Relaxed point defects in WGaB (Cmcm)

Each is one defect in a periodic cell, named by the atoms that it adds and removes. Nearby atoms may have rearranged, and its site needn't be the most stable one. Unless it was free, the lattice is the bulk crystal's, which may come from another functional.

One Ga vacancy (B24Ga23W24), relaxed in r2SCAN:
71
Lattice="-9.6731 0 0 4.8365 6.8758 6.2752 -4.8365 6.8758 -6.2752" pbc="T T T"
B -11.29 7.303 -5.491
B -8.056 7.303 -5.491
B -4.837 7.428 -5.491
B -11.288 6.396 -3.913
B -8.058 6.396 -3.913
B -4.837 6.399 -3.933
W -9.673 8.096 -3.93
W -6.446 8.071 -3.926
W -3.227 8.071 -3.926
B -11.289 7.343 -2.355
B -8.057 7.343 -2.355
B -4.837 7.31 -2.363
Ga -4.837 9.637 -2.421
Ga -11.315 9.684 -2.41
Ga -8.031 9.684 -2.41
Ga -9.673 2.761 -2.286
Ga -6.479 2.808 -2.297
Ga -3.194 2.808 -2.297
W -6.462 5.622 -2.321
W -3.211 5.622 -2.321
W -9.673 5.654 -2.332
W -8.063 1.195 -0.781
W -4.837 1.22 -0.776
W -1.61 1.195 -0.781
B -8.058 6.435 -0.781
B -4.837 6.423 -0.781
B -1.615 6.435 -0.781
W -6.443 8.131 -0.802
W -3.23 8.131 -0.802
W -9.673 8.155 -0.808
Ga -9.673 10.959 -0.812
Ga -6.433 10.96 -0.824
Ga -3.24 10.96 -0.824
Ga -4.837 4.094 -0.748
Ga -8.22 4.022 -0.608
Ga -1.453 4.022 -0.608
Ga -6.483 2.748 0.784
Ga -3.19 2.748 0.784
W -6.445 5.673 0.784
W -3.228 5.673 0.784
W 0 5.762 0.784
B -8.043 7.394 0.784
B -4.837 7.356 0.784
B -1.631 7.394 0.784
Ga -8.051 9.685 0.784
Ga -4.837 9.673 0.784
Ga -1.622 9.685 0.784
W -8.066 12.494 0.784
W -4.837 12.492 0.784
W -1.607 12.494 0.784
Ga -1.453 4.022 2.177
Ga 1.453 4.022 2.177
Ga -4.837 4.094 2.317
B -1.615 6.435 2.35
B 1.615 6.435 2.35
B -4.837 6.423 2.35
W -6.443 8.131 2.37
W -3.23 8.131 2.37
W 0 8.155 2.377
Ga -6.433 10.96 2.392
Ga -3.24 10.96 2.392
Ga 0 10.959 2.381
W -6.462 5.622 3.89
W -3.211 5.622 3.89
W 0 5.654 3.901
B -4.837 7.31 3.931
B -1.616 7.343 3.924
B 1.616 7.343 3.924
B -4.837 6.399 5.502
B -1.615 6.396 5.482
B 1.615 6.396 5.482
